Relaxed structures from a DFT study of N on O's site at the threading screw (c-type) dislocation in ZnO (P63mc)

They can include metastable forms and reference structures, such as a clean host or a free molecule. Learned potentials proposed many of the starting structures, and made any amorphous part.

Carriers that the clean core traps (336 O and 336 Zn atoms, charge +1, net moment 1 μB), relaxed in r2SCAN:
672
Lattice="17.7143 -19.567 2.6031 20.9673 19.567 -2.603 0 0 10.4225" pbc="T T T"
O 27.647 12.124 -1.488
O 18.046 12.106 -1.397
O 16.452 14.874 -1.386
O 21.231 12.128 -1.265
O 24.444 12.13 -1.296
O 19.614 14.962 -1.158
Zn 14.755 10.24 -1.064
O 22.835 14.953 -1.101
Zn 16.396 7.48 -0.855
Zn 27.697 10.242 -0.911
Zn 16.377 12.985 -0.854
Zn 26.089 7.434 -0.776
Zn 18.005 10.237 -0.792
O 21.213 17.766 -0.835
Zn 19.613 7.438 -0.669
Zn 21.228 10.246 -0.677
Zn 24.465 10.246 -0.716
Zn 26.086 13.043 -0.702
Zn 17.994 4.652 -0.579
Zn 22.854 7.442 -0.642
Zn 22.843 13.045 -0.595
Zn 19.605 13.055 -0.647
Zn 24.495 4.639 -0.533
Zn 21.238 4.653 -0.479
Zn 17.963 15.847 -0.546
Zn 21.216 15.838 -0.403
Zn 19.631 1.879 -0.233
Zn 22.878 1.873 -0.223
O 5.12 4.65 -0.109
O 32.281 1.886 0.012
Zn 24.447 -0.893 0.131
Zn 1.861 0.903 0.096
Zn 5.105 0.893 0.098
Zn 37.284 0.897 0.138
O 8.3 4.771 0.091
Zn 14.604 -0.888 0.194
Zn 8.306 0.848 0.2
O 9.767 2.127 0.182
O 34.024 4.655 0.229
Zn 27.648 -0.847 0.258
Zn 33.941 0.891 0.253
O 9.989 7.456 0.423
Zn 16.35 -3.662 0.523
Zn 6.719 3.667 0.505
O 11.456 -4.641 0.625
Zn 26.055 -3.665 0.557
O 11.643 4.644 0.611
O 11.596 10.257 0.569
O 30.977 -4.646 0.697
O 30.803 4.649 0.711
Zn 30.873 -1.548 0.827
Zn 11.536 1.545 0.763
O 13.213 7.464 0.79
Zn 27.605 -6.575 0.949
Zn 13.132 -3.588 0.865
Zn 32.477 3.589 0.939
Zn 9.823 3.925 0.935
Zn 8.277 6.578 0.86
O 29.24 7.449 0.921
O 14.81 10.274 0.917
Zn 29.156 -3.926 1.01
O 8.278 -4.612 1.097
O 13.438 1.995 1.092
O 14.833 4.694 1.142
O 16.426 7.468 1.124
O 27.629 10.246 1.067
O 16.398 13.109 1.121
Zn 11.565 -6.498 1.248
O 32.772 -1.996 1.16
O 9.954 -1.717 1.211
O 27.626 4.617 1.174
Zn 11.537 6.527 1.223
O 26.028 7.439 1.201
O 18.019 10.282 1.186
Zn 30.867 -6.523 1.328
O 29.295 1.724 1.283
O 19.613 7.438 1.31
O 22.826 7.443 1.338
O 21.219 10.271 1.302
O 24.427 10.272 1.263
O 19.612 13.106 1.332
O 26.035 13.092 1.279
Zn 9.949 -9.321 1.385
O 5.095 -4.614 1.406
O 17.995 4.608 1.402
O 24.441 4.616 1.45
Zn 30.918 6.498 1.355
Zn 13.139 9.337 1.388
O 22.821 13.089 1.383
O 17.986 15.926 1.432
Zn 9.971 -3.696 1.518
O 21.216 4.616 1.502
Zn 29.301 9.315 1.541
Zn 8.346 -6.513 1.618
O 6.705 -1.81 1.585
O 26.051 1.813 1.635
Zn 29.318 3.702 1.596
Zn 14.735 12.137 1.551
O 21.207 15.897 1.575
Zn 32.482 -3.831 1.741
O 3.488 -1.808 1.742
O 35.687 -1.766 1.72
O 16.352 1.769 1.668
O 19.593 1.804 1.749
Zn 13.147 3.833 1.663
Zn 27.693 6.513 1.713
Zn 14.756 6.586 1.657
Zn 16.367 9.348 1.705
O 22.834 1.808 1.76
Zn 26.061 9.31 1.804
Zn 17.97 12.143 1.834
Zn 27.661 12.083 1.752
Zn 16.309 14.961 1.809
Zn 17.975 6.518 1.904
Zn 19.595 9.323 1.89
Zn 22.832 9.324 1.928
Zn 24.446 12.123 1.935
Zn 6.752 -3.743 2.008
Zn 16.338 3.723 1.999
Zn 21.216 6.524 2.009
Zn 24.455 6.522 1.955
Zn 21.204 12.127 1.964
O 17.928 -0.993 2.087
O 21.205 -0.981 2.078
O 24.47 -0.985 2.119
O 1.86 0.983 2.079
O 5.128 0.985 2.087
O 37.267 0.997 2.122
Zn 26.092 3.744 2.066
Zn 19.563 14.933 2.076
Zn 22.82 14.914 2.128
Zn 3.498 -3.734 2.173
O 14.565 -1.046 2.226
O 8.354 1.011 2.2
Zn 19.588 3.733 2.179
Zn 22.838 3.734 2.195
O 27.694 -1.007 2.258
Zn 8.252 -0.926 2.287
Zn 11.053 -0.645 2.268
Zn 30.395 0.649 2.332
Zn 27.594 0.93 2.347
Zn 14.636 0.96 2.294
O 33.905 1.048 2.285
O 19.577 -14.916 2.437
O 19.579 -3.753 2.366
O 22.834 -3.752 2.389
Zn 5.113 -0.957 2.444
Zn 33.974 -0.958 2.356
Zn 21.18 17.697 2.386
O 16.309 -14.919 2.529
O 16.324 -3.752 2.502
O 26.086 -3.752 2.548
Zn 1.873 -0.948 2.49
Zn 37.306 -0.943 2.493
Zn 17.965 0.947 2.457
Zn 21.212 0.949 2.489
Zn 24.453 0.957 2.477
O 6.749 3.755 2.495
O 17.956 -12.133 2.629
O 21.205 -12.122 2.6
O 19.584 -9.327 2.637
O 17.966 -6.529 2.609
O 21.205 -6.529 2.555
O 24.422 -12.083 2.723
O 22.818 -9.309 2.672
O 24.455 -6.534 2.658
O 11.539 1.117 2.699
O 14.714 -12.116 2.818
O 16.35 -9.339 2.755
O 14.725 -6.57 2.818
Zn 19.572 -1.83 2.799
Zn 22.827 -1.828 2.822
O 30.872 -1.115 2.759
Zn 3.49 1.828 2.805
O 8.347 6.565 2.836
O 26.071 -9.336 2.864
O 27.678 -6.56 2.926
O 13.08 -3.792 2.854
Zn 16.299 -1.808 2.856
Zn 6.711 1.826 2.917
Zn 35.642 1.808 2.905
O 9.948 3.847 2.886
O 32.426 3.793 2.929
Zn 17.961 -15.883 3.011
Zn 21.198 -15.888 2.993
O 13.101 -9.318 3.019
O 29.281 -3.845 2.96
Zn 26.048 -1.823 2.965
O 9.989 9.317 3.021
O 11.468 -12.113 3.129
Zn 17.977 -4.624 3.121
Zn 21.201 -4.625 3.063
Zn 5.095 4.632 3.112
Zn 14.728 -15.902 3.182
Zn 19.589 -13.086 3.181
Zn 22.805 -13.085 3.231
Zn 19.596 -7.446 3.227
O 11.491 -6.506 3.228
Zn 24.427 -4.627 3.152
Zn 9.815 1.92 3.228
O 11.599 6.494 3.205
Zn 16.363 -13.09 3.286
Zn 17.99 -10.278 3.299
Zn 21.2 -10.264 3.264
Zn 16.394 -7.462 3.35
Zn 22.807 -7.43 3.257
O 30.926 -6.493 3.311
Zn 14.778 -4.673 3.32
Zn 29.149 -1.916 3.292
O 30.847 6.51 3.336
Zn 24.397 -10.234 3.388
O 9.882 -9.31 3.363
Zn 26.008 -7.46 3.448
Zn 13.197 -1.932 3.415
Zn 8.249 4.682 3.397
Zn 34.127 4.669 3.394
O 13.206 9.292 3.367
Zn 13.142 -13.074 3.537
Zn 14.768 -10.261 3.487
Zn 27.579 -4.674 3.47
O 9.769 -3.834 3.489
Zn 32.543 1.931 3.482
O 29.245 9.317 3.521
O 14.816 12.109 3.528
Zn 27.64 -10.241 3.646
Zn 13.167 -7.452 3.648
O 8.249 -6.546 3.598
O 13.14 3.586 3.631
O 29.124 3.836 3.567
O 14.789 6.457 3.632
Zn 9.923 7.448 3.641
O 32.469 -3.583 3.708
O 27.607 6.551 3.694
O 16.41 9.286 3.682
O 27.629 12.112 3.731
Zn 11.552 -10.263 3.797
Zn 29.246 -7.433 3.757
Zn 11.547 -4.625 3.823
O 26.021 9.325 3.782
Zn 11.539 10.258 3.803
O 18.021 12.116 3.81
O 16.43 14.947 3.782
Zn 30.804 -4.636 3.949
Zn 11.474 4.643 3.865
Zn 30.9 4.625 3.911
O 18.002 6.463 3.882
O 24.424 6.478 3.937
O 19.62 9.291 3.868
O 22.827 9.304 3.907
O 21.225 12.127 3.945
O 24.436 12.145 3.914
Zn 9.948 -7.455 4.014
O 6.676 -3.647 3.998
O 11.349 -1.367 3.983
O 16.373 3.644 3.977
O 21.217 6.48 3.987
Zn 13.123 7.441 4.037
O 30.699 1.354 4.055
O 26.03 3.648 4.056
Zn 29.304 7.45 4.136
Zn 14.751 10.244 4.149
O 19.612 14.95 4.059
O 22.837 14.957 4.109
O 3.459 -3.672 4.153
O 19.594 3.674 4.157
O 22.814 3.672 4.174
O 8.181 -0.795 4.267
O 14.613 0.84 4.294
O 27.531 0.794 4.328
Zn 14.691 4.611 4.336
Zn 27.684 10.232 4.309
Zn 16.361 13.052 4.321
Zn 8.269 -4.763 4.376
Zn 9.558 -2.143 4.359
Zn 32.11 -1.729 4.426
O 5.054 -0.877 4.423
O 33.942 -0.834 4.356
O 17.939 0.889 4.434
Zn 12.779 1.732 4.352
Zn 28.907 2.141 4.426
Zn 16.352 7.433 4.352
Zn 26.042 7.48 4.443
Zn 17.979 10.24 4.408
O 21.221 17.761 4.368
O 1.839 -0.889 4.469
O 37.269 -0.883 4.47
O 21.191 0.891 4.468
O 24.406 0.876 4.457
Zn 27.62 4.76 4.453
Zn 19.586 7.438 4.537
Zn 21.212 10.245 4.533
Zn 24.444 10.265 4.497
Zn 26.078 13.055 4.51
Zn 5.096 -4.653 4.632
Zn 17.943 4.639 4.635
Zn 22.828 7.45 4.571
Zn 19.593 13.042 4.562
Zn 22.832 13.051 4.616
Zn 21.201 4.655 4.731
Zn 24.442 4.653 4.677
Zn 17.962 15.824 4.674
O 16.352 -1.873 4.844
O 19.602 -1.874 4.781
O 22.867 -1.877 4.804
O 3.518 1.874 4.787
Zn 16.248 1.855 4.799
Zn 21.215 15.835 4.803
Zn 6.669 -1.872 4.906
Zn 35.582 -1.849 4.851
O 6.816 1.862 4.902
O 35.686 1.881 4.895
O 17.955 -15.809 4.991
O 21.21 -15.816 4.974
O 21.227 -4.648 5.044
Zn 3.459 -1.878 4.979
O 26.165 -1.865 4.95
Zn 19.559 1.875 4.97
Zn 22.805 1.877 4.997
Zn 26.014 1.871 4.958
O 17.97 -4.647 5.101
O 24.497 -4.647 5.136
O 5.151 4.642 5.095
O 14.7 -15.813 5.161
O 19.595 -13.036 5.16
O 22.834 -13.03 5.212
O 21.219 -10.236 5.243
O 19.6 -7.442 5.206
O 22.848 -7.431 5.237
O 29.493 -1.885 5.222
O 10.146 1.881 5.157
O 16.344 -13.036 5.265
O 17.985 -10.257 5.278
O 16.383 -7.481 5.327
O 14.792 -4.767 5.3
Zn 17.986 -0.889 5.309
Zn 21.23 -0.901 5.306
Zn 24.489 -0.896 5.349
Zn 1.885 0.902 5.307
Zn 5.145 0.894 5.315
Zn 37.325 0.896 5.343
Zn 17.95 -17.733 5.421
O 24.453 -10.225 5.365
O 26.092 -7.45 5.425
O 27.749 -4.655 5.44
O 13.326 -2.123 5.392
Zn 14.785 -0.844 5.409
Zn 8.489 0.888 5.404
O 8.408 4.649 5.367
O 34.133 4.78 5.375
O 13.108 -12.997 5.512
O 14.732 -10.229 5.465
Zn 27.833 -0.89 5.464
Zn 34.123 0.851 5.471
O 32.666 2.136 5.46
O 13.102 -7.451 5.632
Zn 19.606 -3.676 5.6
Zn 22.844 -3.682 5.618
O 10.003 7.444 5.621
Zn 19.588 -14.94 5.668
O 29.337 -7.458 5.737
Zn 16.372 -3.663 5.714
Zn 6.74 3.662 5.735
Zn 16.359 -14.944 5.767
Zn 21.202 -12.117 5.832
O 11.494 -10.25 5.778
Zn 17.999 -6.48 5.835
Zn 21.214 -6.478 5.789
O 11.449 -4.637 5.822
Zn 26.078 -3.663 5.79
O 11.633 4.642 5.837
O 11.598 10.246 5.783
Zn 17.991 -12.137 5.862
Zn 19.601 -9.3 5.869
Zn 22.81 -9.284 5.91
Zn 24.443 -6.474 5.894
O 30.969 -4.651 5.922
O 30.794 4.653 5.909
Zn 14.781 -12.112 6.037
Zn 24.396 -12.096 5.97
Zn 16.403 -9.332 5.989
O 9.877 -7.453 5.998
Zn 11.555 -1.542 5.971
Zn 30.9 1.551 6.04
O 13.202 7.44 6.013
Zn 26.037 -9.305 6.096
Zn 14.815 -6.575 6.068
Zn 27.663 -6.494 6.145
Zn 13.269 -3.921 6.144
Zn 9.957 3.587 6.077
Zn 8.331 6.494 6.055
O 29.231 7.478 6.119
O 14.81 10.248 6.127
Zn 13.165 -9.323 6.248
Zn 29.296 -3.589 6.15
Zn 32.615 3.93 6.222
O 9.654 -1.988 6.304
O 14.811 4.611 6.309
O 16.411 7.435 6.329
O 27.644 10.289 6.288
O 16.449 13.015 6.301
Zn 11.559 -12.126 6.371
Zn 11.554 -6.521 6.431
O 8.257 -4.686 6.352
O 13.136 1.718 6.423
O 29 1.999 6.372
O 27.606 4.7 6.429
O 26.018 7.476 6.421
O 18.03 10.236 6.386
O 32.475 -1.723 6.494
Zn 11.523 6.498 6.459
Zn 30.904 6.53 6.541
O 19.62 7.425 6.517
O 21.228 10.264 6.513
O 24.43 10.286 6.476
O 19.63 13.088 6.543
O 26.053 13.109 6.489
Zn 9.952 -9.327 6.593
Zn 30.855 -6.5 6.566
O 5.094 -4.601 6.612
O 17.996 4.612 6.618
O 22.83 7.441 6.55
Zn 13.139 9.316 6.596
O 22.836 13.092 6.595
Zn 13.118 3.697 6.729
O 21.225 4.612 6.712
O 24.445 4.611 6.657
Zn 14.753 12.113 6.743
O 18.026 15.919 6.664
Zn 32.453 -3.701 6.807
O 35.72 -1.812 6.847
O 16.385 1.811 6.796
Zn 14.743 6.511 6.83
Zn 29.308 9.34 6.754
O 21.241 15.896 6.782
Zn 8.335 -6.58 6.866
Zn 9.943 -3.827 6.873
O 6.737 -1.764 6.879
O 26.085 1.77 6.931
Zn 16.366 9.316 6.905
O 3.496 -1.801 6.96
O 19.603 1.808 6.953
O 22.846 1.803 6.978
Zn 29.289 3.835 6.952
Zn 27.683 6.588 6.961
Zn 26.071 9.35 7.023
Zn 18.012 12.081 7.047
Zn 17.975 6.521 7.113
Zn 19.612 9.305 7.102
Zn 22.844 9.323 7.139
Zn 24.468 12.138 7.147
Zn 16.438 14.805 7.061
Zn 6.751 -3.719 7.21
Zn 16.338 3.743 7.22
Zn 21.223 6.518 7.221
Zn 24.46 6.519 7.168
Zn 21.227 12.119 7.178
O 17.964 -0.983 7.297
O 21.232 -0.981 7.289
O 24.506 -0.996 7.332
O 1.883 0.983 7.29
O 5.16 0.997 7.299
O 37.3 0.987 7.332
Zn 26.096 3.724 7.268
Zn 19.614 14.913 7.284
Zn 22.855 14.916 7.34
O 17.968 -17.687 7.404
Zn 3.499 -3.729 7.39
O 14.737 -1.009 7.411
O 8.525 1.05 7.438
Zn 19.594 3.735 7.385
Zn 22.846 3.73 7.411
Zn 8.452 -0.956 7.505
O 27.868 -1.047 7.495
Zn 31.376 -0.647 7.544
Zn 12.033 0.649 7.477
Zn 14.837 0.929 7.497
O 34.077 1.01 7.47
O 19.599 -14.917 7.649
O 22.852 -3.758 7.598
O 19.599 -3.749 7.581
Zn 34.178 -0.927 7.559
Zn 27.799 0.96 7.566
Zn 21.252 17.691 7.605
O 16.34 -14.912 7.748
O 16.343 -3.751 7.705
Zn 37.318 -0.954 7.689
Zn 1.876 -0.947 7.701
Zn 5.124 -0.943 7.668
Zn 21.219 0.95 7.7
Zn 24.467 0.944 7.703
Zn 17.978 0.958 7.654
O 6.764 3.754 7.715
O 17.976 -12.129 7.841
O 21.224 -12.128 7.812
O 19.597 -9.329 7.849
O 17.979 -6.53 7.816
O 21.218 -6.534 7.767
O 26.105 -3.754 7.769
O 24.464 -12.127 7.945
O 22.837 -9.324 7.887
O 24.464 -6.533 7.872
O 11.552 -1.113 7.908
O 14.755 -12.07 8.016
O 16.369 -9.323 7.966
O 14.747 -6.558 8.045
Zn 19.602 -1.826 8.015
Zn 22.856 -1.833 8.028
O 30.898 1.115 7.973
Zn 3.515 1.832 8.012
O 8.361 6.568 8.031
O 26.078 -9.343 8.072
O 27.697 -6.571 8.12
O 13.143 -3.843 8.096
O 29.346 -3.793 8.14
Zn 16.38 -1.823 8.127
Zn 26.13 -1.807 8.115
Zn 6.79 1.809 8.067
O 10.01 3.793 8.066
Zn 17.983 -15.884 8.224
Zn 21.22 -15.888 8.203
O 13.107 -9.306 8.229
Zn 35.722 1.826 8.177
O 32.489 3.848 8.173
O 9.982 9.313 8.233
Zn 17.998 -4.626 8.322
Zn 21.22 -4.629 8.275
Zn 5.11 4.622 8.334
Zn 14.748 -15.899 8.373
Zn 19.605 -13.087 8.394
Zn 22.822 -13.094 8.446
O 11.482 -12.097 8.354
Zn 19.607 -7.448 8.438
O 11.491 -6.487 8.414
Zn 24.447 -4.624 8.374
Zn 13.276 -1.916 8.438
O 11.598 6.505 8.441
Zn 16.378 -13.082 8.492
Zn 18.002 -10.276 8.514
Zn 21.212 -10.269 8.476
Zn 22.821 -7.44 8.468
O 30.926 -6.511 8.547
Zn 32.62 1.919 8.505
Zn 8.311 4.671 8.533
O 30.845 6.499 8.523
Zn 24.419 -10.266 8.592
O 9.886 -9.281 8.574
Zn 16.416 -7.457 8.577
Zn 26.025 -7.46 8.644
Zn 14.842 -4.677 8.607
Zn 27.645 -4.67 8.604
Zn 9.89 1.933 8.628
O 13.206 9.305 8.576
Zn 14.785 -10.227 8.703
Zn 29.229 -1.931 8.692
O 13.319 3.833 8.7
Zn 34.191 4.679 8.682
O 29.25 9.301 8.733
O 14.827 12.102 8.726
Zn 13.197 -12.987 8.766
Zn 13.169 -7.438 8.85
O 8.302 -6.451 8.841
O 32.648 -3.836 8.778
O 9.95 -3.581 8.841
O 14.84 6.544 8.812
Zn 27.642 -10.259 8.854
O 29.301 3.587 8.919
O 27.659 6.463 8.935
Zn 9.92 7.446 8.862
O 16.43 9.317 8.886
Zn 11.554 -10.238 9.011
Zn 29.246 -7.445 8.977
Zn 11.541 4.624 9.036
O 26.044 9.296 9
Zn 11.534 10.248 9.012
Zn 11.616 -4.637 9.075
Zn 30.873 -4.625 9.121
O 18.023 6.474 9.095
O 24.447 6.467 9.146
O 19.637 9.288 9.081
O 22.839 9.299 9.118
Zn 9.968 -7.432 9.247
O 6.717 -3.64 9.188
O 11.739 1.362 9.197
O 16.413 3.647 9.21
O 26.071 3.645 9.246
Zn 30.966 4.642 9.161
O 21.238 6.477 9.199
Zn 13.14 7.451 9.229
O 31.075 -1.355 9.265
O 3.494 -3.67 9.368
O 19.631 3.673 9.365
O 22.852 3.672 9.389
Zn 29.321 7.439 9.367
Zn 8.398 -4.606 9.547
O 8.475 -0.835 9.506
O 34.242 -0.794 9.539
O 14.909 0.795 9.477
Zn 6.738 -7.424 9.561
Zn 32.867 -2.141 9.637
Zn 10.305 -1.729 9.566
O 5.15 -0.885 9.646
O 27.828 0.837 9.566
O 18.035 0.879 9.634
Zn 29.657 1.733 9.637
Zn 13.53 2.142 9.571
Zn 27.747 4.611 9.623
Zn 14.819 4.761 9.588
O 1.899 -0.889 9.68
O 37.366 -0.875 9.669
O 21.251 0.891 9.679
O 24.503 0.885 9.68
Zn 5.147 -4.634 9.845
Zn 6.842 -1.852 10.011
O 19.572 -1.872 9.997
O 22.837 -1.878 10.011
O 3.489 1.877 9.994
O 16.275 -1.86 10.112
O 26.086 -1.878 10.104
O 6.739 1.878 10.057
Zn 16.42 1.873 10.118
Zn 26.189 1.853 10.062
O 17.967 -15.812 10.205
O 21.221 -15.811 10.182
Zn 3.531 -1.871 10.181
Zn 35.758 -1.871 10.169
O 35.608 1.866 10.162
O 17.939 -4.64 10.305
O 21.205 -4.648 10.255
O 14.717 -15.811 10.364
O 19.591 -13.031 10.372
O 22.831 -13.04 10.424
O 19.58 -7.437 10.418
O 22.828 -7.436 10.446
O 24.464 -4.653 10.354
O 12.949 -1.881 10.367
O 16.345 -13.027 10.474
O 17.968 -10.239 10.492
O 21.207 -10.237 10.454
Zn 17.945 -0.892 10.526
Zn 21.205 -0.9 10.517
Zn 17.976 -17.736 10.637
O 24.436 -10.242 10.568
O 26.048 -7.493 10.623
O 16.34 -7.437 10.553
O 27.637 -4.775 10.585
O 14.682 -4.648 10.577
O 13.125 -13.001 10.742
O 14.727 -10.22 10.681
O 29.106 -2.132 10.67
O 13.085 -7.443 10.829
Zn 19.584 -3.678 10.809
Zn 22.821 -3.68 10.831
Zn 19.599 -14.936 10.879
Zn 16.375 -14.934 10.968
Zn 21.203 -12.119 11.043
O 11.491 -10.247 10.989
O 29.32 -7.461 10.961
Zn 21.2 -6.479 10.999
Zn 17.99 -12.123 11.072
Zn 19.594 -9.296 11.081
Zn 22.804 -9.29 11.116
Zn 17.983 -6.471 11.054
Zn 24.425 -6.483 11.098
Zn 24.403 -12.115 11.167
Zn 16.388 -9.298 11.202
O 9.887 -7.443 11.223
Zn 14.794 -12.097 11.264
Zn 26.016 -9.337 11.307
Zn 14.758 -6.493 11.265
Zn 13.16 -9.306 11.462
Zn 11.556 -12.125 11.571
O 17.937 -17.688 12.619
